Relaxed structures from a DFT study of these cases:
- solid In(Me)3; molecular crystal
- gaseous In(Me)3

They can include metastable forms, forms that only their symmetry keeps from distorting, and reference structures, such as a clean host or a free molecule. Many lattices were held, and may come from another functional.

The crystal (InC3H9), relaxed in rev-vdW-DF2 with the lattice free:
{"group": "R3", "cell": {"a": 22.079, "c": 6.426}, "sites": [["C", "9b", 0.007, 0.4168, 0.1882], ["C", "9b", 0.0542, 0.2085, 0.9877], ["C", "9b", 0.0598, 0.8641, 0.4984], ["C", "9b", 0.0834, 0.7419, 0.1514], ["C", "9b", 0.1764, 0.7197, 0.6753], ["C", "9b", 0.1962, 0.0595, 0.4987], ["H", "9b", 0.0014, 0.5457, 0.9037], ["H", "9b", 0.0132, 0.4248, 0.0187], ["H", "9b", 0.0192, 0.2137, 0.099], ["H", "9b", 0.0328, 0.6105, 0.6999], ["H", "9b", 0.0412, 0.8957, 0.5784], ["H", "9b", 0.043, 0.3487, 0.5591], ["H", "9b", 0.0457, 0.7028, 0.2609], ["H", "9b", 0.0485, 0.1563, 0.0062], ["H", "9b", 0.0791, 0.8402, 0.6118], ["H", "9b", 0.0849, 0.5268, 0.6895], ["H", "9b", 0.0996, 0.8951, 0.3808], ["H", "9b", 0.1296, 0.3602, 0.5823], ["H", "9b", 0.1473, 0.0399, 0.4101], ["H", "9b", 0.148, 0.7412, 0.5905], ["H", "9b", 0.1687, 0.6724, 0.5949], ["H", "9b", 0.173, 0.4253, 0.0593], ["H", "9b", 0.1928, 0.1008, 0.0092], ["H", "9b", 0.2013, 0.0981, 0.6162], ["In", "9b", 0.0274, 0.2227, 0.6714], ["In", "9b", 0.1379, 0.6939, 0.9945]]}

A free molecule (3 C, 9 H and 1 In atoms), relaxed in rev-vdW-DF2:
13
pbc="F F F"
H -2.292 -1.138 -1.01
H -1.229 -2.442 -0.439
H -0.922 -1.668 -2.026
H 0.875 0.164 2.613
H -0.805 -0.455 2.631
H -0.482 1.287 2.387
H 2.173 0.579 -1.58
H 1.834 2.01 -0.564
H 0.846 1.674 -2.019
In 0 -0.005 0.004
C -1.25 -1.493 -0.993
C -0.125 0.27 2.167
C 1.376 1.218 -1.171

A free molecule (3 C, 9 H and 1 In atoms), relaxed in rev-vdW-DF2:
13
pbc="F F F"
H -2.286 -1.167 -0.928
H -1.173 -2.449 -0.405
H -0.945 -1.662 -1.999
H 0.107 -0.659 2.677
H -1.143 0.58 2.437
H 0.579 1.06 2.519
H 1.907 1.966 -0.604
H 0.807 1.738 -1.998
H 2.11 0.568 -1.702
In 0.019 0.012 0.003
C -1.237 -1.498 -0.953
C -0.117 0.289 2.165
C 1.374 1.221 -1.21
